Relaxed structures: P21/c Ca3WO6(001) on Pnnm RuSb2(010)

3 cells of Ca3WO6(001) on 5 of RuSb2(010), with [010] along [100]; the film is strained by +2.6% and −3.3% in the plane and +0.5% along its normal. The learned potential PET-MAD placed the film on the substrate, for up to three pairs of terminations. DFT then relaxed up to 6 Å on each side of the interface, with the rest of the substrate held and the rest of the film rigid, and the same atoms of each slab alone.

The interface (45 Ca, 90 O, 35 Ru, 70 Sb and 15 W atoms), relaxed in r2SCAN+rVV10:
255
Lattice="0 5.9599 0 -16.0062 0 0 0 0 56" pbc="T T F"
Sb -14.407 4.1 6.522
Sb -11.205 4.1 6.522
Sb -8.004 4.1 6.522
Sb -4.803 4.1 6.522
Sb -1.602 4.1 6.522
Ru -12.804 5.875 7.661
Ru -9.602 5.875 7.661
Ru -6.401 5.875 7.661
Ru -3.2 5.875 7.661
Ru 0.001 5.875 7.661
Sb -14.403 1.877 8.437
Sb -11.202 1.877 8.437
Sb -8 1.877 8.437
Sb -4.799 1.877 8.437
Sb -1.598 1.877 8.437
Sb -12.807 4.862 9.964
Sb -9.605 4.862 9.964
Sb -6.404 4.862 9.964
Sb -3.203 4.862 9.964
Sb -0.002 4.862 9.964
Ru -14.409 2.97 10.879
Ru -11.207 2.97 10.879
Ru -8.006 2.97 10.879
Ru -4.805 2.97 10.879
Ru -1.604 2.97 10.879
Sb -12.805 1.085 11.831
Sb -9.604 1.085 11.831
Sb -6.402 1.085 11.831
Sb -3.201 1.085 11.831
Sb 0 1.085 11.831
Sb -14.405 4.065 13.283
Sb -11.204 4.065 13.283
Sb -8.003 4.065 13.283
Sb -4.802 4.065 13.283
Sb -1.601 4.065 13.283
Ru -12.805 0 14.231
Ru -9.604 0 14.231
Ru -6.402 0 14.231
Ru -3.201 0 14.231
Ru 0 0 14.231
Sb -14.405 1.895 15.179
Sb -11.204 1.895 15.179
Sb -8.003 1.895 15.179
Sb -4.802 1.895 15.179
Sb -1.601 1.895 15.179
Sb -12.805 4.875 16.631
Sb -9.604 4.875 16.631
Sb -6.402 4.875 16.631
Sb -3.201 4.875 16.631
Sb 0 4.875 16.631
Ru -14.405 2.98 17.579
Ru -11.204 2.98 17.579
Ru -8.003 2.98 17.579
Ru -4.802 2.98 17.579
Ru -1.601 2.98 17.579
Sb -12.805 1.085 18.527
Sb -9.604 1.085 18.527
Sb -6.402 1.085 18.527
Sb -3.201 1.085 18.527
Sb 0 1.085 18.527
Sb -14.405 4.065 19.98
Sb -11.204 4.065 19.98
Sb -8.003 4.065 19.98
Sb -4.802 4.065 19.98
Sb -1.601 4.065 19.98
Ru -12.805 0 20.928
Ru -9.604 0 20.928
Ru -6.402 0 20.928
Ru -3.201 0 20.928
Ru 0 0 20.928
Sb -14.405 1.895 21.876
Sb -11.204 1.895 21.876
Sb -8.003 1.895 21.876
Sb -4.802 1.895 21.876
Sb -1.601 1.895 21.876
Sb -12.805 4.875 23.328
Sb -9.604 4.875 23.328
Sb -6.402 4.875 23.328
Sb -3.201 4.875 23.328
Sb 0 4.875 23.328
Ru -14.439 2.985 24.249
Ru -4.786 3.001 24.235
Ru -8.008 2.991 24.341
Ru -1.6 2.979 24.306
Ru -11.197 3.021 24.352
Sb -12.82 1.107 25.172
Sb -6.376 1.109 25.159
Sb -3.203 1.1 25.158
Sb -0.001 1.089 25.193
Sb -9.599 1.112 25.302
Sb -4.766 4.146 26.542
Sb -14.509 4.086 26.581
Sb -7.968 4.224 26.704
Sb -1.624 4.155 26.673
Sb -11.254 4.324 26.847
Ru -13.257 0.105 27.478
Ru -6.227 0.092 27.487
Ru -3.22 0.06 27.495
Ru -0.081 0.073 27.543
Ru -9.311 0.145 27.726
Sb -11.408 1.702 28.333
Sb -4.666 2.028 28.394
Sb -1.647 1.837 28.474
Sb -7.732 1.884 28.535
Sb -14.518 2.032 28.534
O -11.798 2.243 30.362
O -1.681 2.233 30.47
O -7.411 2.129 30.597
Ca -12.842 4.346 30.576
Ca -2.406 4.429 30.637
Ca -7.745 4.424 30.812
Ca -9.857 1.334 30.947
O -0.307 5.116 31.031
O -10.837 5.214 31.074
O -5.659 5.16 31.07
Ca -15.703 1.379 31.177
Ca -5.218 1.438 31.197
O -14.567 3.188 32.114
O -4.019 3.212 32.138
O -14.003 5.82 32.192
O -9.374 3.204 32.259
O -3.368 5.828 32.259
O -8.635 5.811 32.424
Ca -12.776 1.776 32.565
Ca -2.311 1.835 32.741
W -15.529 4.73 32.679
W -10.284 4.801 32.809
W -4.909 4.79 32.754
Ca -7.673 1.877 32.927
O -6.431 3.726 33.216
O -1.044 3.673 33.17
O -11.818 3.776 33.202
O -0.433 0.507 33.28
O -11.1 0.501 33.418
O -5.779 0.539 33.351
O -14.987 4.538 34.534
O -9.639 4.488 34.619
O -4.276 4.524 34.56
Ca -12.832 5.237 34.733
Ca -7.502 5.213 34.708
Ca -2.075 5.212 34.666
Ca -15.691 2.223 34.82
O -13.512 1.533 34.934
Ca -5.023 2.249 34.885
Ca -10.427 2.259 34.868
O -8.27 1.488 35.001
O -2.874 1.507 34.951
O -12.074 3.469 36.189
O -6.738 3.469 36.189
O -1.403 3.469 36.189
O -11.388 0.818 36.37
O -6.053 0.818 36.37
O -0.718 0.818 36.37
W -12.95 1.841 36.766
W -7.615 1.841 36.766
W -2.279 1.841 36.766
Ca -15.619 4.82 36.766
Ca -10.284 4.82 36.766
Ca -4.948 4.82 36.766
O -14.513 2.862 37.162
O -9.178 2.862 37.162
O -3.842 2.862 37.162
O -13.827 0.212 37.339
O -8.492 0.212 37.339
O -3.156 0.212 37.339
O -12.349 2.164 38.571
O -7.013 2.164 38.571
O -1.678 2.164 38.571
Ca -15.519 1.443 38.716
Ca -10.184 1.443 38.716
Ca -4.849 1.443 38.716
Ca -13.075 4.422 38.817
Ca -7.74 4.422 38.817
Ca -2.405 4.422 38.817
O -10.913 5.146 38.966
O -5.578 5.146 38.966
O -0.242 5.146 38.966
O -14.762 3.195 40.19
O -9.427 3.195 40.19
O -4.092 3.195 40.19
O -14.081 5.846 40.369
O -8.745 5.846 40.369
O -3.41 5.846 40.369
Ca -12.973 1.841 40.769
Ca -7.638 1.841 40.769
Ca -2.302 1.841 40.769
W -15.642 4.822 40.77
W -10.306 4.822 40.77
W -4.971 4.822 40.77
O -11.867 3.798 41.167
O -6.531 3.798 41.167
O -1.196 3.798 41.167
O -11.183 0.489 41.348
O -5.848 0.489 41.348
O -0.513 0.489 41.348
O -15.037 4.497 42.574
O -9.702 4.497 42.574
O -4.366 4.497 42.574
Ca -12.875 5.221 42.721
Ca -7.54 5.221 42.721
Ca -2.204 5.221 42.721
Ca -15.766 2.24 42.823
Ca -10.43 2.24 42.823
Ca -5.095 2.24 42.823
O -13.601 1.518 42.968
O -8.265 1.518 42.968
O -2.93 1.518 42.968
O -12.121 3.469 44.196
O -6.786 3.469 44.196
O -1.45 3.469 44.196
O -11.436 0.818 44.378
O -6.1 0.818 44.378
O -0.765 0.818 44.378
Ca -15.667 4.836 44.716
Ca -10.332 4.836 44.716
Ca -4.996 4.836 44.716
W -12.987 1.825 44.786
W -7.652 1.825 44.786
W -2.316 1.825 44.786
O -14.547 2.901 45.205
O -9.211 2.901 45.205
O -3.876 2.901 45.205
O -13.91 0.224 45.306
O -8.574 0.224 45.306
O -3.239 0.224 45.306
O -12.422 2.085 46.609
O -7.087 2.085 46.609
O -1.751 2.085 46.609
Ca -15.498 1.526 46.767
Ca -10.162 1.526 46.767
Ca -4.827 1.526 46.767
Ca -13.226 4.34 46.845
Ca -7.891 4.34 46.845
Ca -2.555 4.34 46.845
O -11.124 5.231 46.843
O -5.788 5.231 46.843
O -0.453 5.231 46.843
O -14.265 5.911 48.206
O -8.93 5.911 48.206
O -3.595 5.911 48.206
O -14.725 3.291 48.317
O -9.39 3.291 48.317
O -4.054 3.291 48.317
W -15.878 4.832 48.524
W -10.542 4.832 48.524
W -5.207 4.832 48.524
Ca -12.941 1.668 48.924
Ca -7.606 1.668 48.924
Ca -2.271 1.668 48.924
O -11.904 3.701 48.952
O -6.569 3.701 48.952
O -1.234 3.701 48.952
O -11.172 0.256 49.511
O -5.836 0.256 49.511
O -0.501 0.256 49.511

The strained slab of P21/c Ca3WO6(001) alone (45 Ca, 90 O and 15 W atoms), relaxed in r2SCAN+rVV10:
150
Lattice="0 5.9599 0 -16.0062 0 0 0 0 32" pbc="T T F"
O -12.371 2.213 6.566
O -7.039 2.213 6.566
O -1.706 2.212 6.566
Ca -15.724 1.519 6.888
Ca -10.384 1.519 6.888
Ca -5.051 1.52 6.887
Ca -12.834 4.314 6.914
Ca -7.5 4.315 6.915
Ca -2.165 4.315 6.914
O -10.75 5.208 6.893
O -5.415 5.209 6.893
O -0.081 5.208 6.892
O -14.722 3.211 8.146
O -9.386 3.211 8.148
O -4.052 3.211 8.148
O -13.921 5.798 8.354
O -8.586 5.799 8.355
O -3.25 5.798 8.356
Ca -12.959 1.856 8.694
Ca -7.623 1.857 8.695
Ca -2.289 1.857 8.695
W -15.542 4.869 8.685
W -10.206 4.869 8.686
W -4.871 4.87 8.686
O -11.813 3.876 9.07
O -6.478 3.876 9.07
O -1.143 3.875 9.069
O -11.065 0.593 9.204
O -5.729 0.594 9.204
O -0.394 0.594 9.203
O -14.997 4.555 10.514
O -9.661 4.555 10.515
O -4.325 4.555 10.515
Ca -12.822 5.266 10.64
Ca -7.487 5.266 10.641
Ca -2.151 5.266 10.64
Ca -15.712 2.297 10.759
Ca -10.377 2.297 10.759
Ca -5.042 2.297 10.76
O -13.56 1.552 10.901
O -8.224 1.552 10.902
O -2.889 1.552 10.902
O -12.073 3.514 12.118
O -6.738 3.514 12.118
O -1.402 3.514 12.118
O -11.388 0.864 12.299
O -6.052 0.864 12.299
O -0.717 0.864 12.299
W -12.95 1.886 12.695
W -7.614 1.886 12.695
W -2.279 1.886 12.695
Ca -15.618 4.866 12.695
Ca -10.283 4.866 12.695
Ca -4.948 4.866 12.695
O -14.512 2.907 13.091
O -9.177 2.907 13.091
O -3.842 2.907 13.091
O -13.826 0.257 13.268
O -8.491 0.257 13.268
O -3.156 0.257 13.268
O -12.348 2.21 14.5
O -7.013 2.21 14.5
O -1.677 2.21 14.5
Ca -15.519 1.488 14.646
Ca -10.183 1.488 14.646
Ca -4.848 1.488 14.646
Ca -13.075 4.468 14.746
Ca -7.739 4.468 14.746
Ca -2.404 4.468 14.746
O -10.912 5.192 14.895
O -5.577 5.192 14.895
O -0.242 5.192 14.895
O -14.762 3.241 16.119
O -9.427 3.241 16.119
O -4.091 3.241 16.119
O -14.08 5.891 16.299
O -8.745 5.891 16.299
O -3.409 5.891 16.299
Ca -12.973 1.887 16.698
Ca -7.637 1.887 16.698
Ca -2.302 1.887 16.698
W -15.641 4.868 16.7
W -10.306 4.868 16.7
W -4.97 4.868 16.7
O -11.866 3.844 17.097
O -6.531 3.844 17.097
O -1.195 3.844 17.097
O -11.183 0.534 17.278
O -5.848 0.534 17.278
O -0.512 0.534 17.278
O -15.037 4.542 18.503
O -9.701 4.542 18.503
O -4.366 4.542 18.503
Ca -12.874 5.267 18.65
Ca -7.539 5.267 18.65
Ca -2.204 5.267 18.65
Ca -15.765 2.285 18.752
Ca -10.43 2.285 18.752
Ca -5.094 2.285 18.752
O -13.6 1.564 18.897
O -8.265 1.564 18.897
O -2.929 1.564 18.897
O -12.12 3.514 20.125
O -6.785 3.514 20.125
O -1.45 3.514 20.125
O -11.435 0.864 20.307
O -6.1 0.864 20.307
O -0.764 0.864 20.307
Ca -15.667 4.882 20.645
Ca -10.331 4.882 20.645
Ca -4.996 4.882 20.645
W -12.986 1.871 20.716
W -7.651 1.871 20.716
W -2.316 1.871 20.716
O -14.546 2.946 21.134
O -9.211 2.946 21.134
O -3.875 2.946 21.134
O -13.909 0.27 21.235
O -8.574 0.27 21.235
O -3.238 0.27 21.235
O -12.421 2.131 22.538
O -7.086 2.131 22.538
O -1.751 2.131 22.538
Ca -15.497 1.572 22.697
Ca -10.162 1.572 22.697
Ca -4.826 1.572 22.697
Ca -13.225 4.385 22.775
Ca -7.89 4.385 22.775
Ca -2.555 4.385 22.775
O -11.123 5.277 22.773
O -5.788 5.277 22.773
O -0.452 5.277 22.773
O -14.265 5.956 24.135
O -8.929 5.956 24.135
O -3.594 5.956 24.135
O -14.725 3.337 24.246
O -9.389 3.337 24.246
O -4.054 3.337 24.246
W -15.877 4.878 24.453
W -10.542 4.878 24.453
W -5.206 4.878 24.453
Ca -12.941 1.714 24.853
Ca -7.606 1.714 24.853
Ca -2.27 1.714 24.853
O -11.904 3.747 24.881
O -6.568 3.747 24.881
O -1.233 3.747 24.881
O -11.171 0.301 25.441
O -5.836 0.301 25.441
O -0.5 0.301 25.441

The interface (45 Ca, 90 O, 35 Ru, 70 Sb and 15 W atoms), relaxed in r2SCAN+rVV10:
255
Lattice="0 5.9599 0 -16.0062 0 0 0 0 56" pbc="T T F"
Sb -14.407 4.1 6.62
Sb -11.205 4.1 6.62
Sb -8.004 4.1 6.62
Sb -4.803 4.1 6.62
Sb -1.602 4.1 6.62
Ru -12.804 5.875 7.759
Ru -9.602 5.875 7.759
Ru -6.401 5.875 7.759
Ru -3.2 5.875 7.759
Ru 0.001 5.875 7.759
Sb -14.403 1.877 8.535
Sb -11.202 1.877 8.535
Sb -8 1.877 8.535
Sb -4.799 1.877 8.535
Sb -1.598 1.877 8.535
Sb -12.807 4.862 10.062
Sb -9.605 4.862 10.062
Sb -6.404 4.862 10.062
Sb -3.203 4.862 10.062
Sb -0.002 4.862 10.062
Ru -14.409 2.97 10.977
Ru -11.207 2.97 10.977
Ru -8.006 2.97 10.977
Ru -4.805 2.97 10.977
Ru -1.604 2.97 10.977
Sb -12.805 1.085 11.929
Sb -9.604 1.085 11.929
Sb -6.402 1.085 11.929
Sb -3.201 1.085 11.929
Sb 0 1.085 11.929
Sb -14.405 4.065 13.381
Sb -11.204 4.065 13.381
Sb -8.003 4.065 13.381
Sb -4.802 4.065 13.381
Sb -1.601 4.065 13.381
Ru -12.805 0 14.329
Ru -9.604 0 14.329
Ru -6.402 0 14.329
Ru -3.201 0 14.329
Ru 0 0 14.329
Sb -14.405 1.895 15.277
Sb -11.204 1.895 15.277
Sb -8.003 1.895 15.277
Sb -4.802 1.895 15.277
Sb -1.601 1.895 15.277
Sb -12.805 4.875 16.73
Sb -9.604 4.875 16.73
Sb -6.402 4.875 16.73
Sb -3.201 4.875 16.73
Sb 0 4.875 16.73
Ru -14.405 2.98 17.677
Ru -11.204 2.98 17.677
Ru -8.003 2.98 17.677
Ru -4.802 2.98 17.677
Ru -1.601 2.98 17.677
Sb -12.805 1.085 18.625
Sb -9.604 1.085 18.625
Sb -6.402 1.085 18.625
Sb -3.201 1.085 18.625
Sb 0 1.085 18.625
Sb -14.405 4.065 20.078
Sb -11.204 4.065 20.078
Sb -8.003 4.065 20.078
Sb -4.802 4.065 20.078
Sb -1.601 4.065 20.078
Ru -12.805 0 21.026
Ru -9.604 0 21.026
Ru -6.402 0 21.026
Ru -3.201 0 21.026
Ru 0 0 21.026
Sb -14.405 1.895 21.974
Sb -11.204 1.895 21.974
Sb -8.003 1.895 21.974
Sb -4.802 1.895 21.974
Sb -1.601 1.895 21.974
Sb -12.805 4.875 23.426
Sb -9.604 4.875 23.426
Sb -6.402 4.875 23.426
Sb -3.201 4.875 23.426
Sb 0 4.875 23.426
Ru -14.396 2.978 24.419
Ru -11.215 3 24.378
Ru -8.039 2.996 24.359
Ru -4.795 3.011 24.446
Ru -1.572 2.986 24.362
Sb -12.787 1.107 25.301
Sb -9.613 1.113 25.307
Sb -6.441 1.114 25.289
Sb -3.18 1.107 25.285
Sb 0.001 1.092 25.288
Sb -8.086 4.09 26.736
Sb -1.529 4.064 26.733
Sb -14.376 4.197 26.748
Sb -11.22 4.132 26.77
Sb -4.784 4.322 26.9
Ru -15.932 0.073 27.613
Ru -12.811 0.094 27.647
Ru -9.713 0.127 27.635
Ru -6.759 0.099 27.573
Ru -2.804 0.103 27.595
Sb -4.773 1.634 28.311
Sb -14.434 1.882 28.625
Sb -11.253 1.939 28.677
Sb -8 2.016 28.724
Sb -1.487 1.973 28.697
O -4.698 1.67 30.401
O -15.729 4.33 30.615
O -14.976 1.778 30.691
O -10.269 4.3 30.724
O -5.061 4.276 30.738
Ca -13.864 5.637 31.045
Ca -3.292 5.703 30.972
Ca -8.499 5.658 31.084
O -9.592 1.676 31.298
W -0.508 2.869 31.355
W -11.031 2.808 31.46
W -5.843 2.804 31.488
O -2.054 3.849 31.706
O -12.651 3.86 31.737
O -12.183 1.241 31.786
O -1.478 1.22 31.816
O -7.352 3.799 31.868
O -6.761 1.177 31.956
Ca -13.68 2.345 33.141
O -5.056 3.009 33.116
O -15.858 3.066 33.078
O -10.542 3.171 33.228
Ca -11.339 5.441 33.177
Ca -8.444 2.269 33.292
Ca -2.915 2.319 33.316
Ca -5.983 5.401 33.346
Ca -0.664 5.448 33.252
O -14.461 0.08 33.381
O -3.764 0.091 33.388
O -9.097 5.944 33.437
O -13.015 4.11 34.686
O -7.621 4.09 34.728
O -2.267 4.141 34.675
O -12.31 0.813 34.823
O -1.642 0.853 34.84
O -6.971 0.801 34.883
W -13.868 5.736 35.209
W -8.557 5.706 35.243
W -3.199 5.737 35.223
Ca -5.881 2.749 35.284
Ca -11.236 2.791 35.306
Ca -0.481 2.793 35.292
O -4.764 4.729 35.6
O -15.462 4.761 35.623
O -10.103 4.714 35.699
O -14.752 1.406 35.813
O -9.416 1.406 35.813
O -4.081 1.406 35.813
O -13.27 5.413 37.039
O -7.935 5.413 37.039
O -2.599 5.413 37.039
Ca -11.108 0.178 37.186
Ca -5.773 0.178 37.186
Ca -0.437 0.178 37.186
Ca -13.998 3.157 37.287
Ca -8.663 3.157 37.287
Ca -3.328 3.157 37.287
O -11.834 2.435 37.433
O -6.498 2.435 37.433
O -1.163 2.435 37.433
O -15.689 4.386 38.661
O -10.354 4.386 38.661
O -5.019 4.386 38.661
O -15.004 1.735 38.842
O -9.668 1.735 38.842
O -4.333 1.735 38.842
W -11.23 2.757 39.239
W -5.895 2.757 39.239
W -0.56 2.757 39.239
Ca -13.899 5.737 39.238
Ca -8.564 5.737 39.238
Ca -3.228 5.737 39.238
O -12.793 3.779 39.634
O -7.458 3.779 39.634
O -2.123 3.779 39.634
O -12.107 1.129 39.811
O -6.772 1.129 39.811
O -1.437 1.129 39.811
O -15.964 3.081 41.043
O -10.629 3.081 41.043
O -5.293 3.081 41.043
Ca -13.8 2.36 41.189
Ca -8.464 2.36 41.189
Ca -3.129 2.36 41.189
Ca -11.355 5.339 41.289
Ca -6.02 5.339 41.289
Ca -0.685 5.339 41.289
O -14.529 0.103 41.438
O -9.193 0.103 41.438
O -3.858 0.103 41.438
O -13.043 4.112 42.662
O -7.707 4.112 42.662
O -2.372 4.112 42.662
O -12.361 0.803 42.842
O -7.026 0.803 42.842
O -1.69 0.803 42.842
Ca -11.253 2.758 43.241
Ca -5.918 2.758 43.241
Ca -0.583 2.758 43.241
W -13.922 5.739 43.243
W -8.587 5.739 43.243
W -3.251 5.739 43.243
O -15.482 4.715 43.64
O -10.147 4.715 43.64
O -4.811 4.715 43.64
O -14.799 1.406 43.821
O -9.464 1.406 43.821
O -4.128 1.406 43.821
O -13.31 5.402 45.031
O -7.974 5.402 45.031
O -2.639 5.402 45.031
Ca -11.156 0.191 45.189
Ca -5.82 0.191 45.189
Ca -0.485 0.191 45.189
Ca -14.055 3.157 45.296
Ca -8.72 3.157 45.296
Ca -3.384 3.157 45.296
O -11.873 2.446 45.42
O -6.538 2.446 45.42
O -1.203 2.446 45.42
O -15.81 4.447 46.74
O -10.475 4.447 46.74
O -5.139 4.447 46.74
O -15.06 1.766 46.869
O -9.725 1.766 46.869
O -4.389 1.766 46.869
Ca -13.912 5.71 47.24
Ca -8.577 5.71 47.24
Ca -3.241 5.71 47.24
W -11.334 2.76 47.252
W -5.999 2.76 47.252
W -0.663 2.76 47.252
O -12.949 3.696 47.575
O -7.613 3.696 47.575
O -2.278 3.696 47.575
O -12.152 1.101 47.784
O -6.816 1.101 47.784
O -1.481 1.101 47.784
Ca -14.04 2.211 49.023
Ca -8.704 2.211 49.023
Ca -3.369 2.211 49.023
Ca -11.15 5.371 49.042
Ca -5.814 5.371 49.042
Ca -0.479 5.371 49.042
O -10.803 3.091 49.051
O -5.467 3.091 49.051
O -0.132 3.091 49.051
O -14.491 0.098 49.378
O -9.156 0.098 49.378
O -3.82 0.098 49.378

The strained slab of P21/c Ca3WO6(001) alone (45 Ca, 90 O and 15 W atoms), relaxed in r2SCAN+rVV10:
150
Lattice="0 5.9599 0 -16.0062 0 0 0 0 32" pbc="T T F"
O -15.706 4.22 6.582
O -10.372 4.222 6.584
O -5.036 4.223 6.584
O -14.988 1.691 7.118
O -9.653 1.691 7.116
O -4.317 1.692 7.117
Ca -13.926 5.631 7.142
Ca -8.591 5.632 7.142
Ca -3.255 5.632 7.142
W -11.01 2.825 7.551
W -5.675 2.826 7.551
W -0.339 2.825 7.551
O -12.164 1.284 7.765
O -6.829 1.285 7.765
O -1.494 1.285 7.765
O -12.623 3.898 7.867
O -7.287 3.899 7.867
O -1.951 3.9 7.867
Ca -13.666 2.336 9.227
Ca -8.33 2.336 9.227
Ca -2.994 2.337 9.227
O -15.771 3.209 9.234
O -10.436 3.208 9.234
O -5.101 3.208 9.234
Ca -11.383 5.471 9.309
Ca -6.048 5.472 9.307
Ca -0.712 5.472 9.308
O -14.464 0.072 9.459
O -9.128 0.072 9.458
O -3.793 0.073 9.459
O -12.98 4.167 10.766
O -7.644 4.168 10.766
O -2.309 4.168 10.765
O -12.337 0.888 10.869
O -7.001 0.889 10.868
O -1.666 0.889 10.868
W -13.898 5.773 11.283
W -8.562 5.774 11.283
W -3.227 5.774 11.283
Ca -11.216 2.829 11.358
Ca -5.881 2.829 11.358
Ca -0.545 2.829 11.358
O -15.463 4.789 11.706
O -10.127 4.79 11.706
O -4.792 4.789 11.706
O -14.764 1.455 11.873
O -9.428 1.455 11.873
O -4.093 1.455 11.873
O -13.282 5.463 13.098
O -7.947 5.463 13.098
O -2.611 5.463 13.098
Ca -11.12 0.228 13.245
Ca -5.785 0.228 13.245
Ca -0.449 0.228 13.245
Ca -14.01 3.206 13.347
Ca -8.675 3.206 13.347
Ca -3.34 3.206 13.347
O -11.846 2.485 13.492
O -6.51 2.485 13.492
O -1.175 2.485 13.492
O -15.701 4.435 14.72
O -10.366 4.435 14.72
O -5.03 4.435 14.72
O -15.016 1.784 14.902
O -9.68 1.784 14.902
O -4.345 1.784 14.902
W -11.242 2.807 15.298
W -5.907 2.807 15.298
W -0.572 2.807 15.298
Ca -13.911 5.787 15.298
Ca -8.576 5.787 15.298
Ca -3.24 5.787 15.298
O -12.805 3.828 15.694
O -7.47 3.828 15.694
O -2.134 3.828 15.694
O -12.119 1.178 15.871
O -6.784 1.178 15.871
O -1.448 1.178 15.871
O -15.976 3.131 17.103
O -10.641 3.131 17.103
O -5.305 3.131 17.103
Ca -13.812 2.409 17.248
Ca -8.476 2.409 17.248
Ca -3.141 2.409 17.248
Ca -11.367 5.389 17.349
Ca -6.032 5.389 17.349
Ca -0.697 5.389 17.349
O -14.54 0.153 17.498
O -9.205 0.153 17.498
O -3.87 0.153 17.498
O -13.055 4.162 18.722
O -7.719 4.162 18.722
O -2.384 4.162 18.722
O -12.373 0.853 18.901
O -7.037 0.853 18.901
O -1.702 0.853 18.901
Ca -11.265 2.808 19.301
Ca -5.93 2.808 19.301
Ca -0.595 2.808 19.301
W -13.934 5.789 19.302
W -8.599 5.789 19.302
W -3.263 5.789 19.302
O -15.494 4.765 19.699
O -10.159 4.765 19.699
O -4.823 4.765 19.699
O -14.811 1.455 19.88
O -9.476 1.455 19.88
O -4.14 1.455 19.88
O -13.322 5.451 21.091
O -7.986 5.451 21.091
O -2.651 5.451 21.091
Ca -11.168 0.241 21.248
Ca -5.832 0.241 21.248
Ca -0.497 0.241 21.248
Ca -14.067 3.207 21.356
Ca -8.732 3.207 21.356
Ca -3.396 3.207 21.356
O -11.885 2.496 21.48
O -6.55 2.496 21.48
O -1.215 2.496 21.48
O -15.822 4.497 22.799
O -10.487 4.497 22.799
O -5.151 4.497 22.799
O -15.072 1.815 22.929
O -9.737 1.815 22.929
O -4.401 1.815 22.929
W -11.346 2.809 23.312
W -6.011 2.809 23.312
W -0.675 2.809 23.312
Ca -13.924 5.759 23.299
Ca -8.588 5.759 23.299
Ca -3.253 5.759 23.299
O -12.961 3.745 23.634
O -7.625 3.745 23.634
O -2.29 3.745 23.634
O -12.164 1.151 23.843
O -6.828 1.151 23.843
O -1.493 1.151 23.843
Ca -14.052 2.261 25.083
Ca -8.716 2.261 25.083
Ca -3.381 2.261 25.083
O -10.815 3.14 25.11
O -5.479 3.14 25.11
O -0.144 3.14 25.11
Ca -11.162 5.421 25.101
Ca -5.826 5.421 25.101
Ca -0.491 5.421 25.101
O -14.503 0.148 25.438
O -9.168 0.148 25.438
O -3.832 0.148 25.438
